Relaxed surfaces of Pb2Hf3C2 (P-6m2)

Miller indices refer to the conventional cell with roughly a = 3.4 Å, c = 26.5 Å. A slab's termination, or an adsorbate's site, needn't be the most stable one. Unless it was free, the lattice is the bulk crystal's, which may come from another functional.

A (0001) slab (4 C, 6 Hf and 4 Pb atoms), relaxed in r2SCAN with the first 9 atoms held:
14
Lattice="3.3484 0 0 -1.6742 2.8998 0 0 0 38.4316" pbc="T T F"
Hf 0 0 12.598
C 0 1.933 13.976
Hf 1.674 0.967 15.098
Pb 0 0 17.572
Hf 1.674 0.967 20.046
C 0 1.933 21.168
Hf 0 0 22.546
C 1.674 0.967 23.926
Hf 0 1.933 25.056
Pb 0 0 7.387
Hf 0 1.933 10.079
C 1.674 0.967 11.221
Pb 0 0 27.541
Pb 0 0 30.587

A (10-10) slab (16 C, 24 Hf and 16 Pb atoms), relaxed in r2SCAN with the first 28 atoms held:
56
Lattice="3.3484 0 0 0 26.7193 0 0 0 29.499" pbc="T T F"
Hf 1.674 2.474 12.333
C 1.674 6.354 12.333
C 1.674 20.366 12.333
Hf 1.674 24.245 12.333
Pb 0 0 13.3
Hf 0 4.974 13.3
Pb 0 10.072 13.3
Pb 0 13.36 13.3
Pb 0 16.647 13.3
Hf 0 21.745 13.3
C 1.674 3.596 14.266
Hf 1.674 7.484 14.266
Hf 1.674 19.235 14.266
C 1.674 23.123 14.266
Hf 0 2.474 15.233
C 0 6.354 15.233
C 0 20.366 15.233
Hf 0 24.245 15.233
Pb 1.674 0 16.199
Hf 1.674 4.974 16.199
Pb 1.674 10.072 16.199
Pb 1.674 13.36 16.199
Pb 1.674 16.647 16.199
Hf 1.674 21.745 16.199
C 0 3.596 17.166
Hf 0 7.484 17.166
Hf 0 19.235 17.166
C 0 23.123 17.166
Pb 0 13.36 7.165
Pb 0 9.867 7.324
Pb 0 16.853 7.324
Hf 1.674 7.413 8.626
Hf 1.674 19.307 8.626
C 0 6.291 9.456
C 0 20.429 9.456
Pb 1.674 13.36 10.093
Pb 1.674 10.072 10.233
Pb 1.674 16.647 10.233
Hf 1.674 5 10.569
Hf 1.674 21.719 10.569
C 0 3.582 11.387
Hf 0 7.536 11.395
Hf 0 19.183 11.395
C 0 23.137 11.387
Hf 1.674 2.43 18.093
C 1.674 6.359 18.117
C 1.674 20.361 18.117
Hf 1.674 24.289 18.093
Hf 0 4.931 18.949
Hf 0 21.789 18.949
Pb 0 0 19.186
C 1.674 3.637 20.08
C 1.674 23.082 20.08
Hf 0 2.467 20.852
Hf 0 24.253 20.852
Pb 1.674 0 22.153

A (10-12) slab (16 C, 24 Hf and 16 Pb atoms), relaxed in r2SCAN with the first 37 atoms held:
56
Lattice="3.3484 0 0 0 27.3415 0 0 0 31.3055" pbc="T T F"
Pb 0 8.613 11.773
Hf 0 17.977 11.827
Hf 1.674 5.879 12.169
Pb 0 11.825 12.47
C 0 21.777 12.652
C 0 4.569 12.873
C 1.674 18.877 13.012
Pb 0 15.038 13.168
Hf 1.674 3.016 13.525
Hf 1.674 22.668 13.835
C 0 1.464 14.178
Hf 0 20.02 14.249
Pb 1.674 7.997 14.607
Hf 1.674 17.362 14.661
Hf 1.674 0.163 14.884
Hf 0 5.264 15.002
Pb 1.674 11.21 15.304
Pb 0 24.881 15.304
C 1.674 21.162 15.486
C 1.674 3.954 15.707
C 0 18.262 15.846
Pb 1.674 14.423 16.001
Hf 0 2.401 16.359
Hf 0 22.053 16.668
C 1.674 0.849 17.011
Hf 1.674 19.405 17.083
Pb 0 7.382 17.44
Hf 0 16.747 17.495
Hf 0 26.889 17.718
Hf 1.674 4.649 17.836
Pb 0 10.595 18.138
Pb 1.674 24.266 18.138
C 0 20.547 18.32
C 0 3.339 18.541
C 1.674 17.647 18.679
Hf 1.674 1.786 19.193
Hf 1.674 21.438 19.502
Pb 0 16.817 7.209
Hf 1.674 18.731 9.154
Pb 1.674 15.721 10.017
C 0 19.608 10.239
Hf 1.674 20.605 11.586
C 0 0.244 19.831
Hf 0 18.843 19.782
Pb 1.674 6.58 20.483
Hf 1.674 26.232 20.487
Hf 0 3.97 20.69
Pb 1.674 9.578 20.895
Pb 0 23.607 21.046
C 1.674 19.857 21.178
C 1.674 2.681 21.376
Hf 0 1.122 21.874
Hf 0 20.837 22.18
C 1.674 26.953 22.692
Hf 0 25.649 23.198
Pb 1.674 22.974 23.956

A (20-23) slab (32 C, 48 Hf and 32 Pb atoms), relaxed in r2SCAN with the first 62 atoms held:
112
Lattice="3.3484 0 0 1.6742 54.1421 0 0 0 29.6386" pbc="T T F"
Hf 1.674 45.202 11.793
Pb 3.348 15.499 11.854
Pb 3.348 52.744 12.042
C 3.348 5.029 12.109
Hf 1.674 23.154 12.121
C 3.348 29.3 12.142
Pb 1.674 35.847 12.229
C 1.674 49.04 12.418
Hf 3.348 20.531 12.674
Hf 1.674 3.512 12.841
Hf 3.348 33.138 12.767
Pb 1.674 39.092 12.757
Hf 1.674 28.038 12.916
C 3.348 46.163 12.929
Hf 1.674 17.898 13.224
Pb 1.674 42.337 13.285
Pb 3.348 25.44 13.473
C 1.674 31.867 13.54
C 3.348 1.996 13.574
Hf 3.348 49.992 13.552
Pb 1.674 8.543 13.66
C 1.674 21.736 13.849
Hf 1.674 47.369 14.105
Hf 3.348 5.834 14.198
Pb 1.674 11.788 14.188
Hf 1.674 0.734 14.347
Hf 3.348 30.35 14.272
C 3.348 18.859 14.36
Pb 1.674 15.033 14.717
Hf 3.348 44.736 14.655
Pb 1.674 52.278 14.904
C 1.674 4.563 14.971
Hf 3.348 22.688 14.983
C 1.674 28.834 15.005
Pb 3.348 35.381 15.091
C 3.348 48.574 15.28
Hf 1.674 20.065 15.536
Hf 1.674 32.672 15.629
Pb 3.348 38.626 15.619
Hf 3.348 3.046 15.703
Hf 3.348 27.572 15.778
C 1.674 45.697 15.791
Hf 3.348 17.432 16.086
Pb 3.348 41.871 16.148
Pb 1.674 24.974 16.335
C 1.674 1.53 16.436
C 3.348 31.401 16.402
Hf 1.674 49.526 16.414
Pb 3.348 8.077 16.522
C 3.348 21.27 16.711
Hf 3.348 46.903 16.967
Hf 1.674 5.368 17.06
Pb 3.348 11.322 17.05
Hf 1.674 29.884 17.134
Hf 3.348 0.268 17.209
C 1.674 18.393 17.222
Hf 1.674 44.27 17.517
Pb 3.348 14.567 17.579
C 3.348 4.097 17.833
Hf 1.674 22.222 17.845
Pb 3.348 51.812 17.766
C 3.348 28.368 17.867
Pb 1.674 43.748 7.276
Pb 1.674 9.201 7.741
Hf 1.674 18.877 7.789
Pb 1.674 12.401 8.122
Hf 3.348 6.66 8.632
C 3.348 19.892 8.663
Pb 1.674 15.981 8.786
Hf 3.348 45.816 9.074
C 1.674 5.421 9.255
Pb 3.348 36.106 9.308
Pb 3.348 39.306 9.775
Hf 1.674 20.961 9.994
Hf 1.674 33.52 10.075
Pb 3.348 42.863 10.118
C 1.674 46.742 10.12
Hf 3.348 3.974 10.154
Hf 3.348 18.321 10.391
Pb 3.348 9.04 10.648
C 1.674 2.456 10.734
C 3.348 32.254 10.661
C 3.348 22.221 11.016
Pb 3.348 12.327 11.073
Hf 1.674 6.342 11.373
Hf 3.348 47.823 11.413
Hf 3.348 1.21 11.506
C 1.674 19.344 11.538
Hf 1.674 30.802 11.565
C 1.674 48.114 18.119
Pb 1.674 34.778 18.155
Hf 3.348 19.641 18.261
Hf 1.674 2.574 18.422
Pb 1.674 37.821 18.43
Hf 3.348 32.153 18.508
Hf 1.674 27.058 18.588
C 3.348 45.23 18.632
Pb 3.348 24.468 19.279
C 1.674 30.9 19.266
Hf 3.348 49.149 19.255
C 3.348 1.1 19.352
C 1.674 20.73 19.602
Hf 1.674 46.503 19.648
Hf 3.348 29.368 19.85
Hf 3.348 53.967 19.913
Hf 3.348 21.761 20.55
C 1.674 27.9 20.748
C 3.348 47.611 20.98
Pb 1.674 51.49 21.177
Hf 3.348 26.623 21.323
Hf 1.674 48.62 21.867
Pb 1.674 23.99 22.219

A (10-11) slab (16 C, 24 Hf and 16 Pb atoms), relaxed in r2SCAN with the first 34 atoms held:
56
Lattice="3.3484 0 0 1.6742 26.8762 0 0 0 30.5011" pbc="T T F"
Hf 3.348 4.319 12.006
C 3.348 22.571 12.043
Pb 3.348 9.387 12.556
C 1.674 19.725 12.706
C 1.674 2.845 12.819
Pb 3.348 12.656 12.911
Hf 1.674 23.582 13.125
Hf 1.674 6.711 13.238
Pb 3.348 15.924 13.266
Hf 3.348 1.625 13.658
Hf 3.348 20.992 13.816
C 3.348 5.482 14.077
Pb 3.348 25.938 14.352
Hf 1.674 18.393 14.506
Hf 1.674 4.007 14.889
C 1.674 22.258 14.925
Pb 1.674 9.075 15.439
C 3.348 19.413 15.589
C 3.348 2.532 15.701
Pb 1.674 12.343 15.794
Hf 3.348 23.269 16.007
Hf 3.348 6.398 16.121
Pb 1.674 15.612 16.149
Hf 1.674 1.313 16.541
Hf 1.674 20.68 16.699
C 1.674 5.169 16.96
Pb 1.674 25.625 17.235
Hf 3.348 18.08 17.389
Hf 3.348 3.694 17.772
C 3.348 21.946 17.808
Pb 3.348 8.762 18.322
C 1.674 19.1 18.472
C 1.674 2.219 18.584
Pb 3.348 12.03 18.677
Pb 3.348 17.016 7.161
Hf 1.674 19.149 8.882
Pb 1.674 9.523 9.617
Pb 1.674 12.731 9.941
C 3.348 20.133 9.875
Pb 1.674 16.255 10.051
Hf 3.348 7.001 10.514
C 1.674 5.725 11.13
Hf 1.674 21.274 11.105
Hf 3.348 18.66 11.624
Hf 1.674 23.005 18.856
Hf 1.674 6.065 19
Hf 3.348 0.961 19.376
Hf 3.348 20.427 19.439
C 3.348 4.861 19.83
Pb 3.348 25.302 20.203
Hf 1.674 3.349 20.501
C 1.674 21.596 20.703
C 3.348 1.94 21.484
Hf 3.348 22.673 21.6
Hf 1.674 0.695 22.128
Pb 1.674 24.982 23.156

A (20-21) slab (32 C, 48 Hf and 32 Pb atoms), relaxed in r2SCAN with the first 61 atoms held:
112
Lattice="3.3484 0 0 1.6742 53.5173 0 0 0 29.9033" pbc="T T F"
Hf 3.348 33.944 11.843
Pb 1.674 53.203 11.92
C 1.674 20.074 12.059
Hf 3.348 4.653 12.19
Hf 1.674 23.948 12.269
Pb 3.348 9.743 12.466
Hf 1.674 28.889 12.537
Hf 3.348 45.677 12.48
Pb 3.348 13.026 12.644
C 1.674 32.762 12.747
C 3.348 49.56 12.691
Pb 3.348 16.309 12.822
C 1.674 3.224 13.08
Hf 3.348 21.399 13.099
Hf 1.674 7.107 13.291
Pb 3.348 26.366 13.368
C 1.674 46.754 13.506
Hf 3.348 31.333 13.638
Hf 1.674 50.628 13.717
Hf 1.674 18.84 13.928
Pb 3.348 36.423 13.914
Hf 3.348 2.052 13.985
C 1.674 22.723 14.138
Pb 3.348 39.706 14.092
C 3.348 5.925 14.195
Pb 3.348 42.989 14.27
C 1.674 29.904 14.528
Hf 3.348 48.079 14.546
Hf 1.674 33.787 14.739
Pb 3.348 53.046 14.816
C 3.348 19.917 14.954
Hf 1.674 4.496 15.085
Hf 3.348 23.79 15.164
Pb 1.674 9.586 15.362
Hf 3.348 28.732 15.433
Hf 1.674 45.52 15.376
Pb 1.674 12.869 15.54
C 3.348 32.605 15.643
C 1.674 49.403 15.586
Pb 1.674 16.152 15.718
C 3.348 3.067 15.976
Hf 1.674 21.242 15.994
Hf 3.348 6.949 16.187
Pb 1.674 26.209 16.264
C 3.348 46.597 16.402
Hf 1.674 31.176 16.533
Hf 3.348 50.471 16.612
Hf 3.348 18.683 16.823
Pb 1.674 36.266 16.809
Hf 1.674 1.894 16.88
C 3.348 22.566 17.034
Pb 1.674 39.549 16.988
C 1.674 5.768 17.091
Pb 1.674 42.832 17.166
C 3.348 29.747 17.424
Hf 1.674 47.922 17.442
Hf 3.348 33.63 17.634
Pb 1.674 52.889 17.711
C 1.674 19.76 17.85
Hf 3.348 4.338 17.981
Hf 1.674 23.633 18.06
Hf 1.674 7.298 7.747
Pb 3.348 36.523 7.94
Pb 3.348 40.004 7.965
Pb 3.348 43.523 8.319
C 3.348 6.145 8.414
Hf 1.674 19.251 8.379
Hf 1.674 33.992 9.082
C 3.348 20.325 9.173
Pb 1.674 9.875 9.333
Hf 1.674 4.801 9.488
Pb 1.674 13.183 9.731
Pb 1.674 16.512 9.674
Hf 1.674 45.925 9.721
C 3.348 32.824 9.846
C 3.348 3.363 10.213
Hf 3.348 7.295 10.441
Hf 1.674 21.54 10.38
C 3.348 46.992 10.617
Hf 1.674 31.485 10.904
Pb 1.674 36.564 10.854
Pb 1.674 39.878 10.888
Hf 1.674 2.211 11.113
Hf 3.348 18.951 11.054
Pb 1.674 43.182 11.209
C 1.674 6.057 11.333
C 3.348 22.898 11.266
C 3.348 30.036 11.65
Hf 1.674 48.231 11.81
Pb 3.348 9.533 18.167
Hf 1.674 28.529 18.286
Hf 3.348 45.378 18.259
Pb 3.348 12.708 18.477
Pb 3.348 15.896 18.511
C 1.674 32.452 18.523
C 3.348 49.252 18.459
Hf 3.348 21.11 18.749
C 1.674 2.953 18.966
Pb 3.348 26.028 19.246
Hf 3.348 30.98 19.277
C 1.674 46.444 19.274
Hf 1.674 50.399 19.477
Hf 3.348 1.711 19.631
C 1.674 22.344 19.965
Hf 3.348 47.811 20.15
C 1.674 29.624 20.336
Hf 3.348 23.47 20.797
Hf 3.348 28.41 21.039
Pb 3.348 52.918 21.142
C 1.674 49.054 21.357
Hf 3.348 50.146 22.138
Pb 1.674 25.876 22.21
